Relaxed point defects in CuGaTeSe (I212121)

Each is one defect in a periodic cell, named by the atoms that it adds and removes. Nearby atoms may have rearranged, and its site needn't be the most stable one. Unless it was free, the lattice is the bulk crystal's, which may come from another functional.

Pd in place of one Ga atom (Cu12Ga11PdSe12Te12, charge -2, atomic moments summing to 0.8 μB), loosely relaxed in r2SCAN+rVV10:
48
Lattice="-2.8944 -8.724 -5.7419 2.8944 -8.724 5.7419 -11.5778 0 0" pbc="T T T"
Se -13.052 -8.714 -5.715
Cu -8.652 -7.284 -4.522
Ga -11.594 -10.179 -4.38
Ga -5.779 -10.183 -4.352
Cu -2.88 -7.245 -4.391
Te -7.305 -11.667 -2.868
Te -1.547 -11.698 -2.916
Te -9.992 -8.746 -2.927
Te -7.362 -5.8 -2.933
Te -4.26 -8.709 -2.83
Te -1.507 -5.812 -2.804
Ga -5.698 -13.092 -1.352
Ga -5.781 -7.152 -1.358
Ga -11.568 -13.088 -1.349
Cu -8.638 -10.172 -1.302
Cu -2.843 -10.203 -1.322
Ga -11.588 -7.411 -1.349
Cu -8.722 -4.383 -1.288
Cu -2.96 -4.358 -1.268
Se -7.231 -14.536 -0.007
Se -10.056 -11.68 -0.014
Se -4.334 -11.564 0.029
Se -1.363 -8.848 -0.04
Se -7.216 -8.688 -0.012
Se -10.15 -5.879 -0.019
Se -4.451 -5.739 -0.003
Se -7.29 -2.885 -0.024
Se -1.445 -2.931 0.021
Se -4.304 -0.041 -0.012
Se -1.416 -14.504 0.058
Cu 0.095 -10.215 1.243
Pd -2.831 -7.208 1.234
Cu -0.048 -4.467 1.313
Cu -5.867 -4.31 1.261
Ga -8.642 -13.124 1.386
Ga -2.898 -13.03 1.369
Cu -5.738 -10.08 1.359
Ga -8.677 -7.277 1.36
Te -7.13 -11.59 2.874
Te -1.347 -11.587 2.861
Te 1.351 -8.722 2.884
Te -4.362 -8.591 2.862
Te -1.37 -5.888 2.948
Te -7.144 -5.819 2.881
Ga -2.955 -10.129 4.339
Ga -8.699 -10.177 4.405
Cu -5.792 -7.298 4.467
Cu 0.045 -7.234 4.512

Pd in place of one Ga atom (Cu12Ga11PdSe12Te12, atomic moments summing to 2.4 μB), loosely relaxed in r2SCAN+rVV10:
48
Lattice="-2.8944 -8.724 -5.7419 2.8944 -8.724 5.7419 -11.5778 0 0" pbc="T T T"
Se -13.044 -8.733 -5.716
Cu -8.662 -7.269 -4.509
Ga -11.589 -10.186 -4.37
Ga -5.788 -10.163 -4.351
Cu -2.89 -7.247 -4.437
Te -7.311 -11.653 -2.861
Te -1.565 -11.665 -2.873
Te -10 -8.734 -2.918
Te -7.349 -5.807 -2.905
Te -4.249 -8.699 -2.844
Te -1.533 -5.811 -2.833
Ga -11.577 -13.089 -1.351
Ga -5.733 -13.115 -1.364
Ga -11.565 -7.34 -1.362
Cu -8.662 -10.169 -1.303
Cu -2.864 -10.163 -1.285
Ga -5.782 -7.185 -1.345
Cu -8.708 -4.375 -1.29
Cu -2.95 -4.357 -1.272
Se -7.241 -14.549 -0.016
Se -1.449 -14.521 0.02
Se -10.08 -11.664 -0.018
Se -4.341 -11.604 0.006
Se -1.328 -8.839 -0.04
Se -7.222 -8.703 -0.012
Se -10.141 -5.843 -0.009
Se -4.408 -5.734 0.013
Se -7.273 -2.907 -0.007
Se -1.461 -2.921 0.024
Se -4.321 -0.019 -0.011
Pd -2.882 -7.317 1.197
Cu 0.088 -10.221 1.28
Cu -5.771 -10.135 1.319
Cu -0.025 -4.419 1.314
Cu -5.837 -4.317 1.286
Ga -8.653 -13.106 1.378
Ga -2.901 -13.051 1.368
Ga -8.679 -7.274 1.351
Te -1.398 -5.887 2.846
Te -7.14 -11.608 2.88
Te -1.355 -11.6 2.873
Te -4.418 -8.674 2.865
Te 1.358 -8.715 2.88
Te -7.142 -5.823 2.875
Ga -8.705 -10.184 4.405
Ga -2.944 -10.143 4.379
Cu -5.812 -7.305 4.463
Cu 0.003 -7.233 4.461

Pd in place of one Ga atom (Cu12Ga11PdSe12Te12, charge +2, atomic moments summing to 0.8 μB), loosely relaxed in r2SCAN+rVV10:
48
Lattice="-2.8944 -8.724 -5.7419 2.8944 -8.724 5.7419 -11.5778 0 0" pbc="T T T"
Se -13.022 -8.713 -5.711
Se -7.208 -8.72 -5.723
Cu -8.677 -7.283 -4.472
Ga -11.588 -10.174 -4.358
Cu -2.872 -7.24 -4.433
Ga -5.761 -10.148 -4.339
Te -7.312 -11.638 -2.868
Te -10.013 -8.741 -2.877
Te -7.36 -5.815 -2.882
Te -1.587 -11.654 -2.836
Te -4.22 -8.687 -2.831
Te -1.529 -5.8 -2.824
Ga -5.778 -13.123 -1.366
Ga -11.58 -13.086 -1.322
Cu -8.66 -10.183 -1.29
Ga -11.561 -7.302 -1.341
Ga -5.79 -7.197 -1.343
Cu -8.689 -4.366 -1.263
Cu -2.94 -4.354 -1.26
Cu -2.853 -10.13 -1.239
Se -7.242 -14.563 0.004
Se -1.455 -14.537 0.025
Se -10.076 -11.66 -0.001
Se -4.339 -11.621 -0.002
Se -1.304 -8.846 0.014
Se -7.218 -8.712 -0.004
Se -10.132 -5.819 0.014
Se -4.395 -5.738 0.018
Se -7.266 -2.891 0.006
Se -1.449 -2.927 0.04
Pd -2.896 -7.354 1.185
Cu 0.106 -10.231 1.311
Cu -5.755 -10.129 1.316
Cu -0.032 -4.428 1.343
Cu -5.819 -4.319 1.278
Ga -8.635 -13.086 1.392
Ga -2.909 -13.067 1.38
Ga -8.67 -7.274 1.361
Te -1.419 -5.951 2.824
Te -7.105 -11.597 2.901
Te -1.357 -11.606 2.883
Te -4.403 -8.654 2.864
Te 1.371 -8.721 2.899
Te -7.137 -5.804 2.867
Ga -8.685 -10.175 4.421
Ga -2.913 -10.129 4.415
Cu -5.816 -7.286 4.458
Cu -0.001 -7.236 4.46
